Relaxed structures from a DFT study of interstitial H in amorphous In-Ga-Zn oxide (In:Ga:Zn = 1:3:6)

They can include metastable forms and reference structures, such as a clean host or a free molecule. Learned potentials proposed many of the starting structures, and made any amorphous part.

A periodic cell (Ga21HIn7O84Zn42, charge +1), relaxed in r2SCAN:
155
Lattice="12.4301 0 0 0 12.4301 0 0 0 12.4301" pbc="T T T"
O 0.56 4.343 0.237
Ga 8.191 9.533 0.155
Ga 3.666 8.814 0.345
Zn 5.647 11.467 0.342
Zn 6.252 6.859 0.43
Zn 3.339 1.487 0.508
Zn 5.122 4.13 0.878
O 3.481 5.219 0.886
O 7.561 11.107 0.948
O 5.086 9.775 1.032
Zn 11.351 3.449 1.054
Ga 8.832 12.416 1.204
O 4.532 0.241 1.438
Ga 1.937 4.327 1.425
Zn 11.276 8.595 1.35
O 9.343 8.892 1.403
O 11.512 6.55 1.481
Zn 9.583 5.939 1.666
O 0.675 9.885 1.692
O 2.535 2.662 1.831
O 2.788 8.162 1.793
O 10.658 12.133 1.789
O 9.675 3.942 2.028
O 5.716 6.32 2.158
Zn 6.023 1.076 2.301
O 7.939 1.185 2.251
O 5.938 3.087 2.273
Zn 7.946 3.188 2.407
Zn 0.146 11.566 2.53
O 1.743 0.195 2.677
O 12.258 2.847 2.688
In 3.593 6.467 2.77
O 1.669 5.398 2.92
Zn 5.231 9.457 2.893
Ga 1.34 1.92 3.124
Zn 0.2 6.817 3.069
Ga 1.92 9.305 3.093
Zn 3.579 12.213 3.13
O 8.456 6.556 3.251
O 11.196 8.291 3.433
In 9.096 8.68 3.489
Zn 10.683 3.323 3.642
Ga 6.483 7.13 3.598
O 3.518 10.323 3.654
Zn 10.328 12.402 3.707
O 7.017 8.967 3.803
O 4.62 7.83 4.019
O 5.016 0.896 4.157
O 1.6 7.764 4.153
O 0.73 10.382 4.238
In 5.264 3.18 4.279
O 9.866 1.723 4.428
O 7.463 3.64 4.397
O 4.139 4.911 4.44
O 12.18 0.457 4.514
O 2.164 2.572 4.635
Zn 2.191 4.465 4.585
O 9.803 10.707 4.551
Zn 8.123 1.971 5.081
O 10.517 4.628 5.071
In 8.49 5.398 5.069
In 11.448 9.392 5.168
Zn 3.906 9.221 5.253
O 6.68 6.551 5.361
Ga 0.912 11.79 5.403
O 7.459 0.319 5.745
O 9.339 8.18 5.709
Zn 11.133 1.388 5.833
Ga 5.652 0.571 5.909
O 1.007 5.138 5.94
Zn 1.449 7.025 5.944
Zn 4.941 5.903 5.988
Zn 7.248 8.478 5.979
Zn 8.684 11.282 6.039
O 5.525 2.408 6.323
Ga 11.846 4.407 6.302
O 2.143 0.268 6.351
Zn 2.009 2.19 6.492
O 12.179 7.963 6.59
O 5.361 8.937 6.568
O 12.275 10.854 6.722
O 2.671 9.645 6.783
O 12.194 2.621 6.877
O 3.255 6.5 6.879
O 10.049 0.264 7.126
O 8.286 2.778 7.135
H 7.32 2.904 7.057
O 8.649 5.755 7.134
O 7.806 10.038 7.232
In 10.306 7.111 7.259
O 5.03 11.981 7.313
Zn 0.906 9.329 7.542
Zn 3.09 11.468 7.452
O 3.047 3.458 7.565
O 5.595 4.955 7.649
Zn 3.952 8.187 7.644
Ga 4.907 3.271 7.847
Zn 5.956 10.291 7.843
O 11.133 5.123 7.887
Ga 8.784 1.235 8.113
Ga 11.329 11.671 8.108
Ga 2.799 5.22 8.21
Zn 9.264 4.232 8.293
Zn 7.045 6.022 8.389
Ga 11.85 2.206 8.699
O 1.285 6.211 8.736
O 7.548 0.378 9.027
O 12.398 0.487 8.974
O 6.87 7.84 9.047
In 8.553 9.312 9.04
O 10.44 10.398 8.955
O 10.011 2.388 9.103
O 9.971 7.768 9.243
Zn 5.146 0.08 9.328
O 5.129 2.191 9.363
Ga 12.308 5.205 9.358
O 3.414 8.241 9.415
O 0.716 9.098 9.403
O 3.125 11.887 9.37
O 0.422 3.454 9.551
O 8.278 5.126 9.715
O 5.473 10.138 9.782
O 3.478 4.833 9.896
Ga 1.732 7.667 9.915
Zn 3.456 10.104 10.027
Zn 11.319 9.11 10.114
Zn 1.537 0.121 10.31
Zn 3.487 3.013 10.45
Ga 5.891 8.444 10.505
O 11.443 5.883 10.745
Zn 9.612 6.436 10.65
Zn 7.936 11.983 10.714
O 8.545 10.191 10.891
Ga 6.106 2.02 11.052
Zn 9.555 2.189 11.107
O 6.028 0.168 11.187
O 2.225 1.74 11.239
O 7.731 2.826 11.374
Zn 0.667 2.86 11.415
Ga 7.662 4.695 11.413
Zn 3.541 5.975 11.462
O 1.792 6.957 11.566
O 4.629 7.633 11.692
O 0.404 11.766 11.697
O 2.607 9.928 11.774
O 9.329 0.382 11.876
O 6.002 5.17 11.901
O 7.145 8.21 11.895
O 11.869 8.908 11.925
O 11.307 2.216 11.956
O 4.701 2.654 12.03
Zn 11.308 0.25 12.299
O 8.849 5.781 12.307
Zn 0.112 6.325 12.28
Ga 0.835 10.069 12.256

A periodic cell (Ga21HIn7O84Zn42, charge +1), relaxed in HSE06:
155
Lattice="12.4301 0 0 0 12.4301 0 0 0 12.4301" pbc="T T T"
O 0.568 4.338 0.244
Ga 8.183 9.534 0.159
Ga 3.67 8.817 0.345
Zn 5.644 11.474 0.349
Zn 6.237 6.85 0.419
Zn 3.352 1.494 0.5
Zn 5.132 4.117 0.867
O 3.498 5.218 0.878
O 7.56 11.115 0.93
O 5.081 9.777 1.033
Zn 11.367 3.428 1.066
Ga 8.83 12.417 1.195
Zn 11.254 8.599 1.345
O 4.539 0.247 1.446
Ga 1.954 4.337 1.415
O 9.326 8.905 1.417
O 11.516 6.564 1.479
Zn 9.589 5.928 1.658
O 0.695 9.902 1.709
O 2.533 2.667 1.815
O 2.807 8.165 1.8
O 10.644 12.129 1.794
O 9.682 3.938 2.024
O 7.937 1.179 2.24
O 5.713 6.344 2.162
Zn 6.019 1.09 2.324
O 5.944 3.097 2.287
Zn 7.958 3.171 2.415
Zn 0.16 11.571 2.567
O 1.748 0.208 2.709
O 12.262 2.841 2.703
In 3.609 6.469 2.761
O 1.7 5.407 2.906
Zn 5.22 9.441 2.89
Ga 1.357 1.937 3.114
Zn 0.208 6.823 3.058
Ga 1.928 9.304 3.097
Zn 3.585 12.214 3.134
O 8.456 6.552 3.254
O 11.182 8.302 3.43
In 9.092 8.668 3.495
Zn 10.676 3.318 3.641
Ga 6.487 7.128 3.604
O 3.522 10.321 3.66
Zn 10.301 12.389 3.708
O 7.02 8.957 3.806
O 4.616 7.823 4.024
O 1.589 7.768 4.146
O 5.019 0.918 4.175
In 5.299 3.193 4.289
O 0.738 10.368 4.261
O 9.866 1.718 4.428
O 7.477 3.641 4.404
O 4.158 4.896 4.44
O 12.15 0.41 4.517
O 2.152 2.581 4.634
Zn 2.204 4.469 4.574
O 9.796 10.693 4.565
Zn 8.14 1.977 5.108
O 10.505 4.622 5.07
In 8.492 5.404 5.065
In 11.446 9.391 5.155
Zn 3.906 9.221 5.259
O 6.682 6.543 5.357
Ga 0.897 11.779 5.418
O 7.456 0.316 5.737
O 9.333 8.169 5.707
Zn 11.133 1.374 5.829
Ga 5.661 0.584 5.917
O 0.986 5.14 5.902
Zn 1.434 7.018 5.934
Zn 4.937 5.904 5.985
Zn 7.24 8.477 5.975
Zn 8.674 11.279 6.048
O 5.548 2.421 6.329
Ga 11.839 4.409 6.29
O 2.119 0.268 6.357
Zn 2.014 2.192 6.483
O 12.163 7.967 6.574
O 5.353 8.931 6.578
O 12.258 10.848 6.732
O 2.665 9.646 6.79
O 12.177 2.626 6.868
O 3.249 6.497 6.877
O 10.051 0.268 7.138
O 8.282 2.77 7.144
H 7.319 2.883 7.065
O 8.653 5.759 7.123
In 10.299 7.116 7.249
O 7.808 10.03 7.244
O 5.03 11.987 7.309
Zn 3.09 11.476 7.444
Zn 0.891 9.326 7.536
O 3.054 3.462 7.564
Zn 3.93 8.186 7.646
O 5.583 4.966 7.66
Ga 4.911 3.278 7.844
Zn 5.954 10.29 7.84
O 11.134 5.135 7.87
Ga 8.799 1.242 8.127
Ga 11.323 11.671 8.116
Ga 2.817 5.224 8.213
Zn 9.264 4.238 8.28
Zn 7.048 6.026 8.391
Ga 11.848 2.207 8.685
O 1.293 6.197 8.731
O 7.567 0.404 9.048
O 12.39 0.491 8.97
In 8.561 9.311 9.039
O 10.429 10.42 8.983
O 10.018 2.396 9.1
O 6.886 7.843 9.063
O 9.973 7.777 9.221
Zn 5.106 0.077 9.339
Ga 12.31 5.204 9.337
O 5.131 2.195 9.354
O 3.393 8.233 9.415
O 0.703 9.077 9.392
O 3.113 11.872 9.368
O 0.404 3.455 9.546
O 8.283 5.124 9.708
O 5.459 10.127 9.776
O 3.479 4.835 9.897
Ga 1.718 7.657 9.91
Zn 3.446 10.088 10.034
Zn 11.322 9.12 10.118
Zn 1.534 0.131 10.314
Zn 3.506 3.012 10.447
Ga 5.906 8.454 10.511
Zn 9.622 6.427 10.628
O 11.457 5.899 10.718
Zn 7.933 11.973 10.717
O 8.516 10.174 10.885
Ga 6.121 2.011 11.03
Zn 9.562 2.175 11.102
O 6.018 0.166 11.176
O 2.227 1.753 11.233
O 7.736 2.826 11.356
Zn 0.66 2.866 11.408
Ga 7.678 4.691 11.406
Zn 3.532 5.989 11.456
O 1.782 6.953 11.559
O 4.629 7.643 11.681
O 0.414 11.775 11.711
O 2.602 9.921 11.782
O 9.331 0.376 11.873
O 6.028 5.16 11.908
O 7.134 8.216 11.913
O 11.863 8.945 11.938
O 11.31 2.211 11.964
O 4.723 2.644 12.018
Zn 11.308 0.246 12.315
O 8.869 5.769 12.292
Zn 0.105 6.307 12.273
Ga 0.838 10.083 12.277

A periodic cell (Ga21HIn7O84Zn42, charge -1), relaxed in r2SCAN:
155
Lattice="12.4301 0 0 0 12.4301 0 0 0 12.4301" pbc="T T T"
Ga 8.172 9.626 0.165
O 0.56 4.339 0.257
Ga 3.715 8.74 0.341
Zn 5.605 11.479 0.28
Zn 6.745 6.662 0.396
Zn 3.336 1.507 0.463
Zn 5.207 4.058 0.876
O 3.544 5.161 0.871
O 5.026 9.826 1.042
O 7.517 11.193 0.951
Zn 11.348 3.409 1.131
Ga 8.826 0.042 1.207
O 4.493 0.248 1.388
Ga 1.959 4.336 1.413
Zn 11.243 8.601 1.351
O 9.353 9.057 1.419
O 11.515 6.566 1.5
Zn 9.604 5.938 1.697
O 0.701 9.886 1.69
O 2.535 2.655 1.848
O 2.785 8.114 1.783
O 10.63 12.14 1.861
O 9.674 3.968 2.078
O 5.8 6.43 2.081
O 7.892 1.268 2.164
Zn 6 1.045 2.317
O 5.766 3.031 2.422
Zn 0.074 11.535 2.549
Zn 7.902 3.189 2.607
O 1.665 0.203 2.689
In 3.698 6.436 2.703
O 12.29 2.971 2.838
O 1.692 5.447 2.871
Zn 5.231 9.443 2.874
Zn 3.506 12.112 3.015
Ga 1.316 1.929 3.142
Zn 0.191 6.84 3.072
Ga 1.898 9.274 3.088
O 8.488 6.653 3.259
O 11.184 8.351 3.415
In 9.091 8.782 3.493
Ga 6.53 7.158 3.575
O 3.465 10.273 3.637
Zn 10.606 3.341 3.716
Zn 10.261 0.049 3.777
O 7.01 9.019 3.808
O 4.629 7.832 3.993
O 4.904 0.698 4.091
In 4.595 2.919 4.168
O 1.526 7.789 4.189
O 0.672 10.422 4.226
O 7.577 3.776 4.418
O 4.077 4.947 4.394
O 9.749 1.774 4.501
O 12.15 0.565 4.572
O 2.372 2.619 4.579
Zn 2.107 4.57 4.559
O 9.786 10.754 4.598
O 10.571 4.737 5.084
In 8.523 5.481 5.093
Zn 3.905 9.195 5.24
In 11.418 9.389 5.198
Zn 8.036 2.221 5.424
O 6.685 6.613 5.355
Ga 0.854 11.827 5.401
O 7.424 0.372 5.645
O 9.4 8.206 5.711
Ga 5.631 0.525 5.835
Zn 11.027 1.448 5.899
Zn 4.981 5.831 5.934
O 1.002 5.138 5.975
Zn 1.453 7.037 5.984
Zn 7.26 8.488 5.982
O 5.273 2.345 6.143
Zn 8.659 11.395 6.104
O 2.135 0.297 6.303
Ga 11.83 4.425 6.352
Zn 2.016 2.216 6.486
O 12.184 7.965 6.623
O 5.356 8.943 6.561
O 12.281 10.851 6.731
O 2.664 9.63 6.764
O 12.23 2.635 6.892
O 3.271 6.485 6.86
O 10.045 0.251 7.163
O 8.631 5.845 7.161
O 7.816 10.021 7.213
O 8.432 2.771 7.253
In 10.304 7.132 7.309
O 5.018 11.945 7.262
Zn 3.077 11.471 7.396
O 3.057 3.465 7.558
O 5.591 4.946 7.638
Zn 3.974 8.164 7.629
Zn 0.913 9.34 7.559
Ga 4.968 3.226 7.734
Zn 5.97 10.287 7.837
O 11.111 5.123 7.928
Ga 11.333 11.686 8.114
Ga 8.8 1.293 8.235
Ga 2.829 5.218 8.205
Zn 9.173 4.219 8.263
Zn 7.046 5.992 8.46
Ga 11.892 2.184 8.726
O 1.28 6.167 8.739
O 7.605 0.163 8.919
O 0.064 0.465 8.917
O 10.469 10.417 8.99
O 6.893 7.83 9.099
In 8.544 9.389 9.066
Zn 5.143 0.018 9.273
O 5.046 2.13 9.253
O 10.127 2.244 9.268
O 9.956 7.831 9.268
O 3.109 11.826 9.325
Ga 12.284 5.189 9.396
O 3.39 8.195 9.382
O 0.719 9.07 9.415
O 0.431 3.45 9.605
O 8.36 5.169 9.76
O 5.448 10.097 9.759
O 3.492 4.834 9.898
Ga 1.722 7.622 9.908
Zn 3.445 10.053 10.003
Zn 11.326 9.112 10.134
Zn 1.541 0.071 10.288
Zn 3.449 2.985 10.346
Ga 5.885 8.422 10.537
O 11.43 5.955 10.747
Zn 9.583 6.517 10.69
Zn 7.964 12.098 10.726
Ga 6.016 2.011 10.949
O 8.556 10.27 10.911
O 7.678 2.628 10.982
O 5.971 0.144 11.119
O 2.24 1.695 11.195
Zn 9.705 2.284 11.244
Zn 0.698 2.82 11.464
Ga 8.014 4.448 11.468
Zn 3.535 5.955 11.469
O 1.784 6.919 11.565
O 4.636 7.564 11.662
O 0.413 11.669 11.652
H 9.609 3.858 11.85
O 2.636 9.85 11.763
O 9.379 0.418 11.903
O 11.885 8.861 11.942
O 4.654 2.669 11.967
O 6.343 4.932 12.045
O 7.062 8.344 11.976
O 11.51 2.054 12.166
Zn 11.338 0.137 12.333
Zn 0.098 6.32 12.295
Ga 0.875 9.999 12.253
O 8.734 6.094 12.392

A periodic cell (Ga21HIn7O84Zn42, charge -1), relaxed in HSE06:
155
Lattice="12.4301 0 0 0 12.4301 0 0 0 12.4301" pbc="T T T"
Ga 8.161 9.623 0.171
O 0.57 4.336 0.262
Ga 3.716 8.75 0.339
Zn 5.606 11.488 0.288
Zn 3.35 1.508 0.449
Zn 6.767 6.652 0.406
Zn 5.21 4.045 0.87
O 3.562 5.168 0.863
O 7.519 11.198 0.939
O 5.019 9.834 1.043
Ga 8.824 0.043 1.199
Zn 11.373 3.394 1.15
Zn 11.222 8.605 1.346
O 4.498 0.254 1.395
Ga 1.98 4.351 1.397
O 9.334 9.059 1.431
O 11.522 6.579 1.496
Zn 9.612 5.93 1.692
O 0.719 9.907 1.707
O 2.53 2.663 1.814
O 2.804 8.118 1.787
O 10.619 12.137 1.864
O 9.69 3.964 2.079
O 5.806 6.45 2.087
O 7.892 1.262 2.158
Zn 5.999 1.053 2.34
O 5.761 3.033 2.435
Zn 7.92 3.175 2.615
Zn 0.086 11.543 2.588
O 1.674 0.216 2.73
In 3.715 6.442 2.695
O 12.303 2.962 2.86
O 1.718 5.454 2.855
Zn 5.224 9.426 2.869
Zn 3.514 12.115 3.027
Ga 1.352 1.952 3.124
Zn 0.2 6.847 3.061
Ga 1.906 9.274 3.091
O 8.492 6.648 3.268
O 11.175 8.362 3.413
In 9.091 8.771 3.498
Ga 6.538 7.157 3.583
O 3.469 10.271 3.641
Zn 10.609 3.339 3.72
Zn 10.235 0.035 3.778
O 7.017 9.009 3.815
O 4.631 7.827 3.995
O 4.908 0.71 4.107
In 4.621 2.931 4.183
O 1.526 7.788 4.179
O 0.676 10.405 4.25
O 7.589 3.774 4.419
O 4.093 4.947 4.387
O 9.75 1.772 4.499
Zn 2.125 4.576 4.543
O 12.11 0.51 4.579
O 2.401 2.627 4.566
O 9.772 10.739 4.605
O 10.56 4.731 5.089
In 8.52 5.476 5.091
Zn 3.908 9.197 5.243
In 11.408 9.386 5.192
Zn 8.051 2.22 5.434
O 6.691 6.609 5.354
Ga 0.834 11.813 5.417
O 7.42 0.37 5.644
O 9.411 8.209 5.715
Ga 5.636 0.533 5.845
Zn 11.021 1.432 5.898
O 0.988 5.133 5.938
Zn 4.981 5.836 5.933
Zn 1.438 7.027 5.972
Zn 7.254 8.493 5.976
O 5.28 2.352 6.149
Zn 8.65 11.392 6.113
O 2.108 0.297 6.307
Ga 11.826 4.424 6.343
Zn 2.026 2.218 6.468
O 12.175 7.963 6.608
O 5.349 8.939 6.569
O 12.261 10.841 6.744
O 2.658 9.632 6.767
O 12.216 2.638 6.884
O 3.265 6.48 6.857
O 8.638 5.85 7.15
O 10.044 0.25 7.173
O 7.817 10.012 7.226
O 8.439 2.769 7.259
In 10.302 7.135 7.299
O 5.015 11.948 7.26
Zn 3.073 11.478 7.388
O 3.06 3.47 7.553
O 5.589 4.949 7.642
Zn 3.949 8.166 7.625
Zn 0.899 9.334 7.552
Ga 4.967 3.234 7.734
Zn 5.968 10.285 7.837
O 11.116 5.132 7.914
Ga 11.323 11.684 8.123
Ga 8.808 1.298 8.242
Ga 2.839 5.221 8.206
Zn 9.177 4.226 8.251
Zn 7.052 6 8.46
Ga 11.889 2.182 8.714
O 1.283 6.153 8.734
O 7.618 0.174 8.923
O 0.053 0.466 8.914
O 10.457 10.437 9.02
O 6.91 7.835 9.119
In 8.554 9.383 9.065
O 5.045 2.133 9.246
O 9.961 7.835 9.248
Zn 5.098 0.012 9.285
O 10.134 2.245 9.263
O 3.094 11.812 9.323
Ga 12.284 5.185 9.38
O 3.363 8.189 9.375
O 0.705 9.05 9.405
O 0.415 3.448 9.6
O 8.361 5.165 9.754
O 5.433 10.086 9.753
O 3.494 4.838 9.895
Ga 1.707 7.612 9.904
Zn 3.433 10.037 10.009
Zn 11.329 9.117 10.138
Zn 1.534 0.08 10.29
Zn 3.465 2.987 10.344
Ga 5.899 8.434 10.546
O 11.439 5.959 10.728
Zn 9.59 6.504 10.672
Zn 7.96 12.082 10.721
Ga 6.026 2.001 10.929
O 8.522 10.246 10.906
O 7.676 2.631 10.971
O 5.96 0.142 11.108
O 2.239 1.708 11.188
Zn 9.701 2.274 11.236
Zn 0.687 2.823 11.458
Ga 8.017 4.446 11.461
Zn 3.538 5.974 11.461
O 1.774 6.91 11.555
O 4.625 7.588 11.644
O 0.42 11.685 11.671
O 2.625 9.848 11.77
O 9.375 0.411 11.899
H 9.6 3.862 11.856
O 4.673 2.66 11.955
O 7.043 8.347 12.001
O 11.88 8.897 11.954
O 6.363 4.924 12.063
O 11.503 2.06 12.17
Zn 11.334 0.143 12.347
Zn 0.091 6.303 12.287
Ga 0.874 10.018 12.275
O 8.745 6.096 12.385

A periodic cell (Ga21HIn7O84Zn42, charge +1), relaxed in r2SCAN:
155
Lattice="12.4301 0 0 0 12.4301 0 0 0 12.4301" pbc="T T T"
O 0.534 4.382 0.232
Ga 8.245 9.526 0.156
Ga 3.658 8.822 0.348
Zn 5.649 11.473 0.341
Zn 3.329 1.51 0.433
Zn 6.264 6.873 0.408
Zn 5.133 4.148 0.865
O 3.481 5.226 0.88
O 7.573 11.096 0.915
O 5.082 9.783 1.026
Zn 11.368 3.465 1.111
Ga 8.844 12.4 1.219
O 4.494 0.257 1.373
Ga 1.925 4.357 1.405
Zn 11.309 8.63 1.358
O 9.397 8.961 1.429
O 11.528 6.599 1.481
O 2.478 2.662 1.745
Zn 9.622 5.939 1.652
O 0.67 9.911 1.688
O 2.761 8.158 1.782
O 10.653 12.134 1.858
O 9.678 3.953 2.054
O 5.699 6.319 2.12
O 7.912 1.187 2.177
Zn 6.003 1.078 2.266
O 5.933 3.093 2.259
Zn 7.973 3.139 2.511
Zn 0.12 11.606 2.52
O 1.715 0.219 2.779
O 12.265 2.895 2.759
In 3.597 6.468 2.757
O 1.663 5.42 2.915
Zn 5.257 9.495 2.888
Ga 1.363 1.972 3.11
O 8.434 6.633 3.122
Zn 0.201 6.827 3.083
Ga 1.947 9.329 3.073
Zn 3.575 12.221 3.093
Ga 6.47 7.15 3.542
O 11.191 8.288 3.486
In 9.109 8.711 3.502
O 3.54 10.33 3.629
Zn 10.64 3.269 3.681
O 7.027 8.978 3.808
Zn 10.241 12.398 3.775
O 4.619 7.856 3.975
O 5.028 0.831 4.063
In 5.276 3.22 4.241
O 1.567 7.818 4.176
O 0.808 10.47 4.203
O 7.452 3.714 4.424
O 4.109 4.937 4.425
O 9.722 1.729 4.452
O 12.084 0.472 4.566
O 2.262 2.619 4.582
Zn 2.144 4.506 4.604
O 9.814 10.614 4.622
O 10.531 4.708 5.001
In 8.588 5.563 4.952
In 11.623 9.476 5.106
Zn 3.906 9.219 5.236
O 6.648 6.514 5.277
Zn 8.1 2.175 5.429
Ga 0.962 11.915 5.354
O 7.45 0.331 5.689
O 9.188 7.702 5.708
Ga 5.65 0.519 5.811
Zn 11.004 1.399 5.865
O 0.961 5.15 5.973
Zn 4.941 5.902 5.967
Zn 1.463 7.027 5.958
Zn 7.2 8.37 5.976
Zn 8.654 11.315 6.071
O 2.33 0.255 6.224
O 5.181 2.317 6.213
Ga 11.772 4.436 6.309
Zn 2.634 2.129 6.364
O 12.215 8.05 6.577
O 5.347 8.875 6.559
O 12.382 10.924 6.699
O 2.703 9.626 6.779
O 11.89 2.691 6.924
H 7.474 4.843 6.946
O 3.267 6.467 6.887
O 9.999 0.19 7.143
O 8.296 5.361 7.083
O 7.836 9.918 7.149
O 8.159 2.651 7.316
In 10.411 7.22 7.294
O 5.082 11.936 7.262
Zn 3.143 11.456 7.441
O 5.671 4.941 7.629
Zn 0.95 9.404 7.568
O 3.164 3.421 7.677
Zn 3.937 8.17 7.652
Ga 5.088 3.226 7.83
Zn 5.983 10.246 7.785
O 11.003 5.235 7.861
Ga 11.343 11.667 8.068
Ga 8.699 1.151 8.159
Ga 2.818 5.189 8.222
Zn 9.14 4.014 8.346
Ga 11.78 2.191 8.711
Zn 6.928 6.032 8.653
O 1.291 6.189 8.724
O 10.495 10.296 8.817
O 7.583 0.016 8.975
O 12.395 0.484 8.951
In 8.538 9.374 9.03
O 6.83 7.873 9.076
O 9.967 2.26 9.233
O 9.886 7.763 9.222
Zn 5.388 0.025 9.266
O 5.266 2.159 9.348
Ga 12.253 5.238 9.309
O 3.133 11.899 9.335
O 3.414 8.266 9.425
O 0.698 9.069 9.397
O 0.314 3.487 9.549
O 8.289 5.105 9.747
O 5.497 10.179 9.76
O 3.523 4.864 9.903
Ga 1.734 7.656 9.905
Zn 3.459 10.141 10.015
Zn 11.299 9.11 10.121
Zn 1.549 0.148 10.26
Zn 3.525 3.007 10.355
Ga 5.872 8.499 10.532
Zn 9.615 6.433 10.639
O 11.477 6.021 10.697
Zn 7.991 11.948 10.79
O 8.699 10.163 10.908
Ga 6.123 2.025 11.095
O 6.106 0.18 11.214
O 2.221 1.789 11.163
Zn 9.588 2.174 11.192
O 7.757 2.81 11.43
Zn 0.661 2.898 11.402
Ga 7.703 4.67 11.466
Zn 3.54 5.989 11.465
O 1.808 6.979 11.569
O 4.634 7.648 11.698
O 0.446 11.803 11.702
O 2.62 9.945 11.77
O 9.387 0.349 11.905
O 6.035 5.18 11.887
O 7.151 8.246 11.898
O 11.876 8.944 11.919
O 11.342 2.216 12.035
O 4.693 2.689 11.994
Ga 0.849 10.094 12.244
Zn 11.349 0.253 12.334
O 8.887 5.79 12.305
Zn 0.119 6.362 12.273

A periodic cell (Ga21HIn7O84Zn42, charge +1), relaxed in HSE06:
155
Lattice="12.4301 0 0 0 12.4301 0 0 0 12.4301" pbc="T T T"
O 0.548 4.371 0.242
Ga 8.233 9.531 0.156
Ga 3.667 8.823 0.345
Zn 5.646 11.484 0.348
Zn 3.337 1.519 0.444
Zn 6.251 6.861 0.4
Zn 5.141 4.136 0.863
O 3.495 5.223 0.878
O 7.571 11.104 0.901
O 5.08 9.786 1.025
Zn 11.377 3.444 1.112
Ga 8.84 12.403 1.204
Zn 11.292 8.632 1.346
O 4.503 0.263 1.386
Ga 1.942 4.36 1.404
O 9.383 8.976 1.431
O 11.532 6.61 1.475
Zn 9.621 5.933 1.647
O 0.685 9.921 1.702
O 2.483 2.668 1.761
O 2.785 8.163 1.786
O 10.64 12.128 1.854
O 9.684 3.952 2.045
O 5.699 6.343 2.127
O 7.912 1.182 2.168
Zn 5.999 1.091 2.301
O 5.938 3.103 2.279
Zn 7.984 3.128 2.512
Zn 0.129 11.609 2.544
In 3.612 6.472 2.748
O 1.716 0.23 2.8
O 12.256 2.879 2.759
O 1.689 5.431 2.902
Zn 5.243 9.481 2.884
Ga 1.361 1.979 3.112
O 8.439 6.635 3.132
Zn 0.206 6.833 3.069
Ga 1.954 9.328 3.074
Zn 3.578 12.225 3.1
Ga 6.476 7.152 3.55
O 11.173 8.295 3.483
In 9.104 8.709 3.492
O 3.541 10.329 3.634
Zn 10.632 3.276 3.676
O 7.033 8.971 3.812
Zn 10.221 12.391 3.768
O 4.616 7.852 3.982
O 5.02 0.844 4.084
O 1.553 7.823 4.165
O 0.813 10.459 4.221
In 5.326 3.252 4.26
O 7.478 3.724 4.422
O 4.123 4.929 4.423
O 9.73 1.728 4.45
O 12.06 0.43 4.566
O 2.184 2.627 4.612
Zn 2.158 4.512 4.589
O 9.807 10.597 4.623
O 10.517 4.699 5.011
In 8.592 5.577 4.962
In 11.617 9.475 5.09
Zn 3.915 9.228 5.242
O 6.649 6.514 5.276
Zn 8.112 2.172 5.429
Ga 0.939 11.899 5.37
O 7.453 0.324 5.673
O 9.193 7.678 5.731
Ga 5.663 0.54 5.817
Zn 11.005 1.389 5.861
O 0.943 5.158 5.938
Zn 1.455 7.024 5.944
Zn 4.935 5.91 5.965
Zn 7.199 8.373 5.978
Zn 8.652 11.31 6.075
O 5.274 2.35 6.208
O 2.266 0.268 6.268
Ga 11.772 4.431 6.298
Zn 2.489 2.15 6.399
O 12.208 8.059 6.558
O 5.347 8.88 6.571
O 12.356 10.91 6.704
O 2.704 9.641 6.785
O 11.912 2.685 6.913
H 7.477 4.795 6.936
O 3.26 6.475 6.884
O 10.004 0.19 7.15
O 8.269 5.343 7.079
O 7.843 9.915 7.166
O 8.202 2.65 7.306
In 10.435 7.218 7.29
O 5.082 11.95 7.254
Zn 3.146 11.476 7.44
O 5.634 4.952 7.644
Zn 0.944 9.404 7.556
O 3.156 3.43 7.657
Zn 3.922 8.179 7.652
Ga 5.071 3.23 7.818
O 11.015 5.236 7.848
Zn 5.989 10.259 7.785
Ga 11.338 11.664 8.076
Ga 8.712 1.155 8.161
Ga 2.84 5.199 8.224
Zn 9.146 4.017 8.342
Zn 6.934 6.024 8.636
Ga 11.783 2.184 8.7
O 1.299 6.175 8.721
O 12.397 0.482 8.944
O 10.481 10.325 8.857
O 7.575 0.054 8.976
In 8.552 9.353 9.028
O 6.858 7.863 9.092
O 9.981 2.256 9.228
O 9.909 7.764 9.204
Zn 5.357 0.037 9.269
O 5.253 2.175 9.343
Ga 12.264 5.228 9.295
O 3.142 11.892 9.342
O 3.397 8.261 9.423
O 0.69 9.048 9.38
O 0.307 3.479 9.541
O 8.296 5.103 9.741
O 5.493 10.161 9.755
O 3.517 4.861 9.905
Ga 1.725 7.648 9.9
Zn 3.463 10.129 10.024
Zn 11.312 9.124 10.124
Zn 1.556 0.154 10.269
Zn 3.54 3.006 10.365
Ga 5.894 8.5 10.535
Zn 9.629 6.417 10.62
O 11.488 6.004 10.681
Zn 7.977 11.938 10.777
O 8.655 10.147 10.896
Ga 6.13 2.023 11.079
O 6.093 0.184 11.204
O 2.224 1.797 11.171
Zn 9.591 2.157 11.18
O 7.759 2.81 11.407
Zn 0.653 2.899 11.396
Ga 7.717 4.667 11.459
Zn 3.532 5.998 11.464
O 1.798 6.972 11.56
O 4.636 7.654 11.685
O 0.454 11.806 11.713
O 2.618 9.935 11.775
O 9.382 0.339 11.893
O 6.057 5.166 11.899
O 7.141 8.248 11.917
O 11.878 8.974 11.927
O 11.341 2.208 12.034
O 4.709 2.679 11.995
Zn 11.344 0.247 12.338
O 8.902 5.78 12.293
Zn 0.115 6.336 12.265
Ga 0.856 10.105 12.263
